Relaxed structures from a DFT study of P substituting for Mo at the (114)[1-10] symmetric tilt grain boundary in C11b MoSi2

They can include metastable forms and reference structures, such as a clean host or a free molecule. Learned potentials proposed many of the starting structures, and made any amorphous part.

A periodic cell (Mo47PSi96), relaxed in r2SCAN with the first 24 atoms held:
144
Lattice="6.792 -5.9819 0 6.792 5.9819 0 0 0 24.0344" pbc="T T T"
Si 7.597 -3.349 0.242
Si 5.333 2.633 0.242
Si 9.861 2.633 0.242
Mo 2.32 -0.952 0.492
Mo 6.848 -0.952 0.492
Mo 11.376 -0.952 0.492
Si 2.655 1.518 0.981
Si 7.183 1.518 0.981
Si 11.711 1.518 0.981
Si 4.716 -1.73 1.651
Si 9.244 -1.73 1.651
Si 6.98 4.252 1.651
Si 2.054 0.121 22.04
Si 6.582 0.121 22.04
Si 11.11 0.121 22.04
Si 6.552 -2.538 22.349
Si 4.288 3.444 22.349
Si 8.816 3.444 22.349
Mo 6.556 -5.119 22.925
Mo 4.292 0.863 22.925
Mo 8.82 0.863 22.925
Si 4.53 -1.563 23.307
Si 9.058 -1.563 23.307
Si 6.794 4.419 23.307
Mo 7.034 -5.197 2.065
Mo 4.771 0.785 2.065
Mo 9.299 0.786 2.064
Si 6.961 -2.628 2.549
Si 4.697 3.354 2.55
Si 9.226 3.353 2.549
Si 2.477 -0.043 2.999
Si 7.005 -0.042 2.997
Si 11.533 -0.041 2.999
Mo 4.727 -3.466 3.516
Mo 9.254 -3.466 3.513
Mo 6.989 2.516 3.514
Si 4.728 -0.888 4.042
Si 9.257 -0.888 4.038
Si 6.994 5.093 4.042
Si 6.988 -4.319 4.477
Si 4.722 1.665 4.479
Si 9.252 1.665 4.479
Mo 2.468 -1.76 4.99
Mo 6.998 -1.753 4.988
Mo 11.518 -1.751 4.992
Si 2.461 0.797 5.492
Si 6.983 0.807 5.486
Si 11.523 0.806 5.494
Si 4.726 -2.598 5.961
Si 9.252 -2.602 5.958
Si 6.989 3.384 5.957
Mo 0.197 -0.037 6.464
Mo 4.727 -0.033 6.465
Mo 9.251 -0.028 6.474
Si 6.99 -3.452 6.972
Si 4.711 2.537 6.983
Si 9.256 2.535 6.992
Si 2.46 -0.883 7.449
Si 6.979 -0.88 7.433
Si 11.511 -0.878 7.449
Mo 2.454 1.669 7.951
Mo 6.951 1.686 7.96
Mo 11.539 1.67 7.98
Si 9.24 -1.769 8.403
Si 4.706 -1.71 8.47
Si 6.987 4.262 8.452
Si 7.056 -5.173 8.9
Si 4.668 0.83 8.912
Si 9.235 0.823 8.877
Mo 7.009 -2.566 9.425
Mo 9.248 3.364 9.365
Mo 4.657 3.431 9.45
Si 6.847 0.005 9.891
Si 11.718 0.004 9.946
Si 2.488 -0.125 10.021
Si 7.061 2.581 10.338
Si 9.167 -3.55 10.38
Si 4.768 -3.417 10.358
Mo 4.739 -0.836 10.883
Mo 7.052 5.108 10.866
Si 9.07 1.487 11.234
Si 6.88 -4.346 11.333
P 10.241 -1.187 11.292
Si 4.547 1.626 11.332
Si 8.002 -1.306 11.475
Si 3.768 -2.655 12.31
Si 6.182 3.321 12.336
Mo 2.262 0.908 12.499
Mo 6.793 0.894 12.486
Mo 11.184 0.887 12.516
Si 1.912 -1.494 12.993
Si 6.486 -1.707 13.149
Si 11.062 -1.674 13.272
Si 6.671 -4.265 13.626
Si 4.372 1.668 13.699
Si 8.905 1.685 13.656
Mo 4.325 -0.832 14.088
Mo 8.858 -0.786 14.136
Mo 6.549 5.163 14.105
Si 8.888 -3.352 14.491
Si 4.371 -3.391 14.601
Si 6.662 2.579 14.616
Si 2.08 0.037 15.027
Si 6.593 0.019 15.033
Si 11.114 0.041 15.069
Mo 6.603 -2.535 15.537
Mo 8.87 3.458 15.539
Mo 4.352 3.431 15.576
Si 6.608 -5.096 16.065
Si 4.333 0.871 16.082
Si 8.867 0.88 16.082
Si 4.344 -1.676 16.522
Si 8.87 -1.677 16.518
Si 6.607 4.313 16.528
Mo 6.598 1.747 17.027
Mo 2.071 1.752 17.01
Mo 11.13 1.753 17.025
Si 2.069 -0.802 17.53
Si 6.602 -0.808 17.533
Si 11.126 -0.805 17.545
Si 6.604 -3.384 18.013
Si 4.332 2.593 18.027
Si 8.861 2.608 18
Mo 4.33 0.039 18.494
Mo 8.857 0.041 18.5
Mo 13.385 0.043 18.496
Si 4.328 -2.528 19.031
Si 8.857 -2.526 19.028
Si 6.594 3.454 19.032
Si 2.063 0.889 19.49
Si 6.594 0.885 19.499
Si 11.119 0.887 19.499
Mo 2.066 -1.651 19.985
Mo 6.593 -1.653 19.987
Mo 11.122 -1.653 19.99
Si 6.591 -4.244 20.497
Si 4.327 1.736 20.5
Si 8.855 1.74 20.495
Si 4.32 -0.791 20.934
Si 8.848 -0.791 20.935
Si 6.585 5.192 20.933
Mo 4.334 -3.356 21.434
Mo 8.862 -3.356 21.431
Mo 6.598 2.626 21.434

A periodic cell (Mo47PSi96), relaxed in r2SCAN with the first 24 atoms held:
144
Lattice="6.792 -5.9819 0 6.792 5.9819 0 0 0 24.0344" pbc="T T T"
Si 7.597 -3.349 0.242
Si 5.333 2.633 0.242
Si 9.861 2.633 0.242
Mo 2.32 -0.952 0.492
Mo 6.848 -0.952 0.492
Mo 11.376 -0.952 0.492
Si 2.655 1.518 0.981
Si 7.183 1.518 0.981
Si 11.711 1.518 0.981
Si 4.716 -1.73 1.651
Si 9.244 -1.73 1.651
Si 6.98 4.252 1.651
Si 2.054 0.121 22.04
Si 6.582 0.121 22.04
Si 11.11 0.121 22.04
Si 6.552 -2.538 22.349
Si 4.288 3.444 22.349
Si 8.816 3.444 22.349
Mo 6.556 -5.119 22.925
Mo 4.292 0.863 22.925
Mo 8.82 0.863 22.925
Si 4.53 -1.563 23.307
Si 9.058 -1.563 23.307
Si 6.794 4.419 23.307
Mo 7.061 -5.202 2.061
Mo 4.797 0.779 2.06
Mo 9.324 0.779 2.063
Si 6.982 -2.638 2.554
Si 4.718 3.344 2.551
Si 9.246 3.342 2.55
Si 2.507 -0.055 3
Si 7.035 -0.056 3.003
Si 11.562 -0.055 3.002
Mo 4.759 -3.482 3.508
Mo 9.289 -3.482 3.508
Mo 7.024 2.499 3.506
Si 4.773 -0.91 4.042
Si 9.298 -0.909 4.045
Si 7.034 5.076 4.043
Si 7.03 -4.337 4.483
Si 4.768 1.641 4.478
Si 9.293 1.641 4.483
Mo 2.517 -1.781 4.984
Mo 7.043 -1.78 4.991
Mo 4.779 4.202 4.985
Si 2.516 0.78 5.492
Si 7.046 0.776 5.5
Si 11.571 0.777 5.499
Si 4.783 -2.637 5.967
Si 9.31 -2.636 5.966
Si 7.047 3.348 5.96
Mo 0.264 -0.063 6.455
Mo 4.788 -0.069 6.46
Mo 9.314 -0.073 6.467
Si 7.052 -3.483 7.001
Si 4.798 2.501 6.976
Si 9.318 2.492 6.992
Si 2.532 -0.929 7.424
Si 7.054 -0.916 7.469
Si 11.586 -0.899 7.45
Mo 2.53 1.616 7.967
Mo 7.065 1.629 7.955
Mo 11.577 1.629 7.96
Si 7.064 4.232 8.434
Si 4.806 -1.775 8.462
Si 9.311 -1.765 8.46
Si 7.047 -5.2 8.913
Si 4.818 0.76 8.864
Si 9.334 0.753 8.907
Mo 7.051 -2.645 9.422
Mo 9.319 3.333 9.398
Mo 4.818 3.355 9.363
Si 2.509 -0.188 9.878
Si 7.096 -0.133 10.018
Si 11.579 -0.124 10.031
Si 9.409 -3.424 10.303
Si 7.113 2.578 10.348
Si 4.823 -3.455 10.353
Mo 9.364 -0.946 10.913
Mo 4.847 -0.849 10.898
Mo 7.094 5.106 10.856
Si 4.882 1.666 11.153
Si 6.757 -4.473 11.344
Si 9.076 1.496 11.274
P 3.079 0.613 12.088
Si 8.175 -2.761 12.225
Si 3.661 -2.594 12.219
Si 6.165 3.441 12.348
Mo 6.789 0.992 12.531
Mo 11.215 0.983 12.535
Si 6.403 -1.459 13.003
Si 10.95 -1.537 13.015
Si 1.821 -1.466 13.095
Si 4.448 1.784 13.61
Si 6.552 -4.27 13.713
Si 8.881 1.752 13.673
Mo 4.199 -0.746 14.04
Mo 8.76 -0.797 14.073
Mo 6.487 5.191 14.152
Si 4.317 -3.328 14.565
Si 8.801 -3.348 14.597
Si 6.633 2.633 14.61
Si 6.551 0.066 15.038
Si 11.045 0.069 15.028
Si 1.963 0.092 15.057
Mo 6.523 -2.465 15.518
Mo 4.274 3.471 15.511
Mo 8.827 3.497 15.553
Si 6.522 -5.074 16.108
Si 4.261 0.917 16.059
Si 8.817 0.912 16.069
Si 4.274 -1.636 16.529
Si 8.816 -1.645 16.5
Si 6.543 4.337 16.54
Mo 8.799 -4.195 17.032
Mo 6.544 1.778 17.018
Mo 11.072 1.784 17.024
Si 2.02 -0.767 17.531
Si 6.548 -0.775 17.532
Si 11.076 -0.781 17.529
Si 6.543 -3.348 18.008
Si 4.29 2.627 18.001
Si 8.817 2.627 18.007
Mo 4.287 0.069 18.492
Mo 8.817 0.061 18.486
Mo 13.341 0.061 18.506
Si 4.292 -2.506 19.03
Si 8.821 -2.508 19.029
Si 6.558 3.473 19.032
Si 2.028 0.906 19.502
Si 6.56 0.903 19.497
Si 11.086 0.906 19.495
Mo 2.039 -1.637 19.987
Mo 6.566 -1.636 19.984
Mo 11.094 -1.638 19.983
Si 6.568 -4.232 20.498
Si 8.834 1.749 20.495
Si 4.304 1.751 20.495
Si 4.302 -0.78 20.933
Si 8.831 -0.781 20.933
Si 6.565 5.2 20.937
Mo 4.318 -3.348 21.433
Mo 8.847 -3.348 21.435
Mo 6.583 2.632 21.433

A periodic cell (Mo47PSi96), relaxed in r2SCAN with the first 24 atoms held:
144
Lattice="6.792 -5.9819 0 6.792 5.9819 0 0 0 24.0344" pbc="T T T"
Si 7.597 -3.349 0.242
Si 5.333 2.633 0.242
Si 9.861 2.633 0.242
Mo 2.32 -0.952 0.492
Mo 6.848 -0.952 0.492
Mo 11.376 -0.952 0.492
Si 2.655 1.518 0.981
Si 7.183 1.518 0.981
Si 11.711 1.518 0.981
Si 4.716 -1.73 1.651
Si 9.244 -1.73 1.651
Si 6.98 4.252 1.651
Si 2.054 0.121 22.04
Si 6.582 0.121 22.04
Si 11.11 0.121 22.04
Si 6.552 -2.538 22.349
Si 4.288 3.444 22.349
Si 8.816 3.444 22.349
Mo 6.556 -5.119 22.925
Mo 4.292 0.863 22.925
Mo 8.82 0.863 22.925
Si 4.53 -1.563 23.307
Si 9.058 -1.563 23.307
Si 6.794 4.419 23.307
Mo 7.041 -5.202 2.063
Mo 4.777 0.779 2.063
Mo 9.305 0.78 2.063
Si 6.966 -2.635 2.554
Si 4.703 3.346 2.553
Si 9.23 3.346 2.555
Si 2.484 -0.052 3.005
Si 11.54 -0.051 3.004
Si 7.012 -0.049 3.008
Mo 4.734 -3.477 3.509
Mo 9.262 -3.477 3.509
Mo 6.998 2.506 3.513
Si 4.739 -0.902 4.049
Si 9.266 -0.902 4.045
Si 7.004 5.079 4.048
Si 6.998 -4.332 4.485
Si 4.734 1.648 4.483
Si 9.26 1.65 4.488
Mo 2.477 -1.772 4.993
Mo 7.007 -1.77 4.987
Mo 11.535 -1.772 4.99
Si 2.472 0.782 5.498
Si 7.002 0.791 5.513
Si 11.531 0.786 5.495
Si 4.738 -2.624 5.965
Si 9.265 -2.623 5.964
Si 7.005 3.36 5.976
Mo 0.212 -0.06 6.471
Mo 4.739 -0.055 6.468
Mo 9.27 -0.059 6.468
Si 7.002 -3.467 6.99
Si 4.741 2.498 6.976
Si 9.262 2.52 7.008
Si 2.473 -0.902 7.47
Si 6.998 -0.895 7.463
Si 11.536 -0.903 7.45
Mo 11.527 1.645 7.944
Mo 2.479 1.644 7.95
Mo 6.992 1.652 7.977
Si 9.263 -1.76 8.45
Si 4.727 -1.745 8.462
Si 7.009 4.215 8.489
Si 7.014 -5.202 8.9
Si 4.742 0.801 8.912
Si 9.251 0.787 8.889
Mo 6.996 -2.635 9.386
Mo 9.254 3.348 9.424
Mo 4.724 3.361 9.44
Si 11.524 -0.074 9.949
Si 2.457 -0.112 10.014
Si 7.007 -0.111 10.008
Si 9.283 -3.493 10.323
Si 4.786 -3.449 10.304
Si 6.974 2.569 10.484
Mo 9.319 -0.905 10.867
Mo 4.759 -0.843 10.888
Mo 6.986 5.115 10.909
Si 6.824 -4.415 11.279
Si 9.09 1.515 11.255
Si 4.644 1.643 11.321
Si 4.957 4.173 11.9
Si 8.276 -2.655 12.29
Si 3.833 -2.642 12.251
Mo 2.227 0.934 12.493
Mo 6.807 0.854 12.545
Mo 11.357 0.92 12.454
Si 6.316 -1.549 12.741
Si 1.886 -1.527 12.899
Si 10.054 -1.357 13.462
Si 4.431 1.75 13.62
Si 8.887 2.01 13.559
Si 6.633 -4.281 13.691
Mo 4.31 -0.79 14.062
Mo 6.64 5.216 14.065
P 8.383 -0.102 14.213
Si 6.594 2.693 14.487
Si 4.371 -3.359 14.56
Si 8.895 -3.354 14.564
Si 2.062 0.047 14.994
Si 11.307 0.049 15.024
Si 6.372 0.022 15.141
Mo 4.327 3.489 15.539
Mo 8.88 3.513 15.548
Mo 6.594 -2.551 15.576
Si 6.646 -5.094 16.079
Si 4.268 0.927 16.073
Si 8.842 1.053 16.128
Si 4.337 -1.657 16.516
Si 6.611 4.343 16.485
Si 8.858 -1.732 16.581
Mo 2.072 1.756 17.022
Mo 6.556 1.789 17.002
Mo 11.117 1.753 16.98
Si 2.064 -0.781 17.53
Si 6.589 -0.795 17.53
Si 11.118 -0.787 17.516
Si 6.591 -3.36 17.997
Si 4.323 2.629 18.007
Si 8.841 2.659 18.013
Mo 4.324 0.055 18.492
Mo 8.846 0.061 18.455
Mo 13.376 0.062 18.495
Si 4.327 -2.513 19.024
Si 8.85 -2.522 19.036
Si 6.578 3.48 19.021
Si 2.058 0.894 19.496
Si 6.577 0.901 19.489
Si 11.117 0.896 19.486
Mo 2.062 -1.644 19.983
Mo 6.591 -1.641 19.983
Mo 11.111 -1.64 19.983
Si 6.587 -4.237 20.494
Si 4.323 1.745 20.495
Si 8.851 1.744 20.49
Si 4.317 -0.784 20.931
Si 8.844 -0.783 20.929
Si 6.579 5.199 20.932
Mo 4.331 -3.352 21.422
Mo 8.859 -3.351 21.428
Mo 6.595 2.631 21.422

A periodic cell (Mo47PSi96), relaxed in r2SCAN with the first 24 atoms held:
144
Lattice="6.792 -5.9819 0 6.792 5.9819 0 0 0 24.0344" pbc="T T T"
Si 7.597 -3.349 0.242
Si 5.333 2.633 0.242
Si 9.861 2.633 0.242
Mo 2.32 -0.952 0.492
Mo 6.848 -0.952 0.492
Mo 11.376 -0.952 0.492
Si 2.655 1.518 0.981
Si 7.183 1.518 0.981
Si 11.711 1.518 0.981
Si 4.716 -1.73 1.651
Si 9.244 -1.73 1.651
Si 6.98 4.252 1.651
Si 2.054 0.121 22.04
Si 6.582 0.121 22.04
Si 11.11 0.121 22.04
Si 6.552 -2.538 22.349
Si 4.288 3.444 22.349
Si 8.816 3.444 22.349
Mo 6.556 -5.119 22.925
Mo 4.292 0.863 22.925
Mo 8.82 0.863 22.925
Si 4.53 -1.563 23.307
Si 9.058 -1.563 23.307
Si 6.794 4.419 23.307
Mo 7.046 -5.202 2.061
Mo 4.782 0.778 2.06
Mo 9.311 0.78 2.059
Si 6.971 -2.636 2.55
Si 4.706 3.346 2.548
Si 9.234 3.347 2.549
Si 2.488 -0.05 2.999
Si 7.018 -0.052 2.998
Si 11.548 -0.051 2.996
Mo 4.743 -3.476 3.501
Mo 9.267 -3.477 3.502
Mo 7.005 2.5 3.507
Si 4.742 -0.903 4.036
Si 9.282 -0.903 4.033
Si 7.011 5.081 4.04
Si 7.007 -4.322 4.495
Si 4.741 1.649 4.476
Si 9.272 1.651 4.475
Mo 2.49 -1.773 4.98
Mo 7.016 -1.766 4.986
Mo 11.542 -1.776 4.977
Si 2.477 0.783 5.49
Si 7.016 0.785 5.499
Si 11.55 0.781 5.481
Si 4.75 -2.633 5.95
Si 9.281 -2.633 5.951
Si 7.014 3.365 5.955
Mo 0.225 -0.062 6.454
Mo 4.748 -0.057 6.464
Mo 9.29 -0.055 6.456
Si 4.752 2.515 6.981
Si 9.279 2.522 6.981
Si 7.015 -3.449 7.053
Si 7.02 -0.906 7.427
Si 11.533 -0.919 7.444
Si 2.498 -0.911 7.453
Mo 7.018 1.637 7.946
Mo 11.546 1.639 7.948
Mo 2.477 1.639 7.961
Si 4.774 -1.794 8.435
Si 9.232 -1.795 8.426
Si 7.004 4.249 8.441
Si 7.013 -5.187 8.879
Si 4.763 0.761 8.891
Si 9.283 0.774 8.878
Mo 4.748 3.342 9.371
Mo 9.261 3.354 9.388
Si 11.548 -0.159 9.985
Si 2.509 -0.131 10.008
Si 7.058 0.086 10.012
Si 4.659 -3.535 10.287
Si 9.388 -3.487 10.326
Si 7.043 2.599 10.336
Mo 4.913 -0.934 10.842
Mo 9.25 -0.927 10.811
P 6.931 -2.215 10.902
Mo 7.058 5.131 10.853
Si 4.556 1.514 11.279
Si 9.06 1.543 11.278
Si 6.782 -4.473 11.389
Si 3.725 -2.606 12.253
Si 6.038 3.397 12.289
Si 8.642 -2.601 12.447
Mo 2.18 0.979 12.534
Mo 6.678 0.993 12.546
Mo 11.276 0.96 12.476
Si 1.868 -1.524 13.033
Si 6.492 -1.471 13.107
Si 10.969 -1.502 13.055
Si 6.607 -4.311 13.745
Si 4.33 1.734 13.679
Si 8.851 1.714 13.678
Mo 4.289 -0.785 14.082
Mo 8.805 -0.793 14.131
Mo 6.542 5.195 14.117
Si 4.338 -3.346 14.564
Si 6.608 2.638 14.589
Si 8.878 -3.387 14.672
Si 2.046 0.035 15.05
Si 11.102 0.056 15.05
Si 6.565 0.08 15.073
Mo 6.578 -2.503 15.512
Mo 8.845 3.482 15.535
Mo 4.313 3.483 15.557
Si 6.576 -5.088 16.101
Si 4.314 0.909 16.081
Si 8.842 0.915 16.089
Si 4.317 -1.65 16.512
Si 8.844 -1.644 16.54
Si 6.582 4.329 16.534
Mo 2.047 1.768 17.044
Mo 6.574 1.774 17.03
Mo 11.105 1.775 17.019
Si 2.053 -0.788 17.54
Si 6.577 -0.786 17.54
Si 11.105 -0.784 17.543
Si 6.578 -3.364 18.013
Si 4.316 2.622 18.015
Si 8.843 2.622 18.007
Mo 4.313 0.056 18.494
Mo 8.839 0.058 18.499
Mo 13.368 0.058 18.503
Si 4.313 -2.514 19.029
Si 8.842 -2.515 19.039
Si 6.578 3.469 19.036
Si 2.051 0.896 19.508
Si 6.577 0.9 19.501
Si 11.105 0.901 19.498
Mo 2.055 -1.642 19.986
Mo 6.582 -1.641 19.985
Mo 11.11 -1.64 19.99
Si 6.581 -4.235 20.499
Si 4.318 1.746 20.499
Si 8.846 1.747 20.498
Si 4.313 -0.784 20.935
Si 8.84 -0.783 20.937
Si 6.576 5.198 20.938
Mo 8.855 -3.351 21.435
Mo 4.328 -3.35 21.431
Mo 6.592 2.631 21.433

A periodic cell (Mo47PSi96), relaxed in r2SCAN with the first 24 atoms held:
144
Lattice="6.792 -5.9819 0 6.792 5.9819 0 0 0 24.0344" pbc="T T T"
Si 7.597 -3.349 0.242
Si 5.333 2.633 0.242
Si 9.861 2.633 0.242
Mo 2.32 -0.952 0.492
Mo 6.848 -0.952 0.492
Mo 11.376 -0.952 0.492
Si 2.655 1.518 0.981
Si 7.183 1.518 0.981
Si 11.711 1.518 0.981
Si 4.716 -1.73 1.651
Si 9.244 -1.73 1.651
Si 6.98 4.252 1.651
Si 2.054 0.121 22.04
Si 6.582 0.121 22.04
Si 11.11 0.121 22.04
Si 6.552 -2.538 22.349
Si 4.288 3.444 22.349
Si 8.816 3.444 22.349
Mo 6.556 -5.119 22.925
Mo 4.292 0.863 22.925
Mo 8.82 0.863 22.925
Si 4.53 -1.563 23.307
Si 9.058 -1.563 23.307
Si 6.794 4.419 23.307
Mo 7.031 -5.204 2.059
Mo 4.767 0.778 2.059
Mo 9.296 0.778 2.06
Si 6.958 -2.638 2.554
Si 4.694 3.344 2.555
Si 9.222 3.344 2.553
Si 2.472 -0.051 3.006
Si 7 -0.052 3.006
Si 11.527 -0.052 3.007
Mo 4.721 -3.48 3.507
Mo 9.249 -3.478 3.509
Mo 6.986 2.502 3.508
Si 4.722 -0.905 4.045
Si 9.25 -0.906 4.049
Si 6.986 5.077 4.046
Si 6.98 -4.336 4.485
Si 4.716 1.647 4.485
Si 9.245 1.646 4.486
Mo 2.458 -1.775 4.984
Mo 6.987 -1.775 4.986
Mo 11.515 -1.773 4.989
Si 2.451 0.786 5.503
Si 6.982 0.782 5.5
Si 11.507 0.781 5.503
Si 4.715 -2.63 5.965
Si 9.242 -2.626 5.973
Si 6.98 3.354 5.967
Mo 0.185 -0.061 6.461
Mo 4.716 -0.059 6.457
Mo 9.243 -0.063 6.472
Si 6.971 -3.473 6.995
Si 4.711 2.514 7
Si 9.241 2.508 6.992
Si 2.447 -0.902 7.456
Si 6.974 -0.906 7.459
Si 11.498 -0.903 7.473
Mo 2.438 1.641 7.959
Mo 6.969 1.638 7.955
Mo 11.492 1.632 7.958
Si 4.7 -1.76 8.443
Si 9.227 -1.76 8.48
Si 6.965 4.226 8.457
Si 6.964 -5.204 8.896
Si 4.706 0.792 8.887
Si 9.236 0.774 8.912
Mo 6.947 -2.64 9.395
Mo 9.23 3.343 9.38
Mo 4.686 3.351 9.416
Si 2.416 -0.118 9.99
Si 6.965 -0.118 9.992
Si 11.478 -0.131 10.039
Si 4.718 -3.458 10.343
Si 7.028 2.537 10.323
Si 9.216 -3.431 10.373
Mo 4.713 -0.86 10.846
Mo 9.205 -0.895 10.945
Mo 6.999 5.103 10.879
Si 6.803 -4.435 11.269
Si 4.492 1.557 11.261
Si 9.072 1.577 11.287
Si 5.95 3.353 12.223
Si 3.809 -2.613 12.339
Si 8.313 -2.673 12.477
Si 6.382 -1.481 12.537
Mo 2.22 0.911 12.521
Mo 6.742 0.968 12.5
Mo 11.26 0.951 12.526
Si 1.861 -1.566 12.931
Si 10.909 -1.533 13.027
Si 6.622 -4.272 13.673
Si 4.348 1.717 13.663
Si 8.918 1.712 13.678
Mo 4.444 -0.819 14.133
Mo 6.564 5.195 14.062
Mo 8.805 -0.783 14.187
Si 6.644 2.743 14.539
Si 4.419 -3.381 14.598
Si 8.926 -3.427 14.645
Si 2.09 0.005 15.003
Si 11.118 0.034 15.036
Si 6.62 0.357 14.954
P 6.601 -1.791 15.429
Mo 4.354 3.478 15.54
Mo 8.876 3.49 15.531
Si 6.619 -5.002 16.034
Si 4.359 0.921 16.07
Si 8.872 0.923 16.08
Si 6.618 4.379 16.494
Si 4.248 -1.684 16.553
Si 8.977 -1.677 16.563
Mo 2.093 1.752 17.026
Mo 6.606 1.833 17.016
Mo 11.13 1.763 17.02
Si 2.058 -0.787 17.531
Si 11.155 -0.785 17.538
Si 6.604 -0.665 17.541
Si 6.609 -3.436 18.008
Si 4.347 2.637 18.006
Si 8.865 2.642 17.995
Mo 13.392 0.048 18.499
Mo 4.335 0.056 18.475
Mo 8.866 0.058 18.484
Si 4.335 -2.524 19.027
Si 8.862 -2.523 19.028
Si 6.599 3.479 19.034
Si 2.064 0.89 19.51
Si 6.598 0.927 19.498
Si 11.132 0.895 19.504
Mo 6.598 -1.641 19.936
Mo 2.075 -1.64 19.985
Mo 11.121 -1.641 19.987
Si 6.595 -4.234 20.493
Si 4.327 1.75 20.498
Si 8.863 1.75 20.497
Si 4.323 -0.784 20.93
Si 8.851 -0.784 20.932
Si 6.588 5.199 20.932
Mo 4.34 -3.349 21.426
Mo 8.861 -3.349 21.427
Mo 6.6 2.63 21.425

A periodic cell (Mo47PSi96), relaxed in r2SCAN with the first 24 atoms held:
144
Lattice="6.792 -5.9819 0 6.792 5.9819 0 0 0 24.0344" pbc="T T T"
Si 7.597 -3.349 0.242
Si 5.333 2.633 0.242
Si 9.861 2.633 0.242
Mo 2.32 -0.952 0.492
Mo 6.848 -0.952 0.492
Mo 11.376 -0.952 0.492
Si 2.655 1.518 0.981
Si 7.183 1.518 0.981
Si 11.711 1.518 0.981
Si 4.716 -1.73 1.651
Si 9.244 -1.73 1.651
Si 6.98 4.252 1.651
Si 2.054 0.121 22.04
Si 6.582 0.121 22.04
Si 11.11 0.121 22.04
Si 6.552 -2.538 22.349
Si 4.288 3.444 22.349
Si 8.816 3.444 22.349
Mo 6.556 -5.119 22.925
Mo 4.292 0.863 22.925
Mo 8.82 0.863 22.925
Si 4.53 -1.563 23.307
Si 9.058 -1.563 23.307
Si 6.794 4.419 23.307
Mo 7.037 -5.199 2.062
Mo 4.776 0.783 2.063
Mo 9.303 0.783 2.067
Si 6.964 -2.63 2.549
Si 4.701 3.351 2.548
Si 9.229 3.35 2.547
Si 2.482 -0.046 2.996
Si 7.011 -0.046 2.998
Si 11.537 -0.046 2.998
Mo 4.732 -3.47 3.514
Mo 9.259 -3.47 3.51
Mo 6.996 2.51 3.514
Si 4.735 -0.894 4.039
Si 9.264 -0.894 4.043
Si 6.999 5.087 4.04
Si 6.993 -4.325 4.474
Si 4.729 1.657 4.476
Si 9.259 1.656 4.481
Mo 2.474 -1.765 4.983
Mo 7.008 -1.759 4.99
Mo 11.525 -1.761 4.985
Si 2.469 0.791 5.488
Si 6.994 0.794 5.494
Si 11.532 0.797 5.493
Si 9.262 -2.619 5.949
Si 4.74 -2.603 5.958
Si 6.993 3.37 5.957
Mo 0.204 -0.044 6.458
Mo 4.736 -0.039 6.46
Mo 9.266 -0.04 6.501
Si 7.001 -3.459 6.966
Si 4.726 2.52 6.977
Si 9.266 2.556 6.964
Si 2.463 -0.881 7.441
Si 11.525 -0.895 7.446
Si 6.995 -0.885 7.455
Mo 2.446 1.65 7.948
Mo 6.983 1.644 7.973
Mo 11.567 1.677 7.963
Si 9.264 -1.837 8.388
Si 6.988 4.251 8.444
Si 4.704 -1.719 8.456
Si 9.273 0.931 8.844
Si 7.053 -5.161 8.897
Si 4.667 0.803 8.905
Mo 7.003 -2.575 9.43
Mo 4.707 3.35 9.36
Mo 9.237 3.389 9.355
Si 11.729 -0.101 9.881
Si 2.46 -0.091 10.018
Si 6.803 -0.052 9.968
Si 6.976 2.562 10.314
Si 4.759 -3.393 10.354
Si 9.215 -3.449 10.396
Mo 4.68 -0.845 10.871
P 9.736 -0.121 10.851
Mo 7.027 5.123 10.901
Si 6.871 -4.35 11.32
Si 4.483 1.608 11.305
Si 8.99 1.958 11.43
Si 8.099 -1.443 11.557
Si 6.007 3.381 12.292
Si 3.909 -2.624 12.394
Mo 2.217 0.889 12.521
Mo 11.259 0.911 12.512
Mo 6.712 0.954 12.521
Si 1.907 -1.511 12.977
Si 6.451 -1.662 13.148
Si 10.97 -1.588 13.192
Si 6.699 -4.227 13.617
Si 4.344 1.676 13.692
Si 8.849 1.655 13.751
Mo 4.306 -0.823 14.115
Mo 8.84 -0.799 14.114
Mo 6.559 5.205 14.088
Si 8.894 -3.347 14.505
Si 4.371 -3.405 14.63
Si 6.622 2.628 14.585
Si 2.062 0.041 15.036
Si 6.572 0.046 15.042
Si 11.13 0.038 15.074
Mo 6.598 -2.517 15.541
Mo 8.858 3.456 15.533
Mo 4.338 3.455 15.573
Si 6.603 -5.08 16.067
Si 4.322 0.889 16.085
Si 8.856 0.879 16.111
Si 4.332 -1.666 16.533
Si 8.859 -1.674 16.519
Si 6.601 4.323 16.521
Mo 2.062 1.759 17.014
Mo 6.59 1.761 17.026
Mo 11.122 1.76 17.033
Si 2.06 -0.795 17.533
Si 6.592 -0.798 17.538
Si 11.122 -0.8 17.542
Si 6.597 -3.376 18.015
Si 4.326 2.608 18.017
Si 8.853 2.616 18.003
Mo 4.322 0.045 18.498
Mo 8.851 0.046 18.502
Mo 13.381 0.051 18.496
Si 4.323 -2.522 19.036
Si 8.852 -2.521 19.03
Si 6.587 3.46 19.031
Si 2.059 0.894 19.493
Si 6.585 0.893 19.498
Si 11.116 0.89 19.503
Mo 2.061 -1.647 19.986
Mo 6.589 -1.648 19.988
Mo 11.117 -1.649 19.991
Si 6.588 -4.241 20.498
Si 4.323 1.74 20.499
Si 8.852 1.743 20.497
Si 4.317 -0.788 20.936
Si 8.845 -0.788 20.937
Si 6.582 5.195 20.934
Mo 4.332 -3.354 21.435
Mo 8.86 -3.354 21.432
Mo 6.596 2.628 21.433
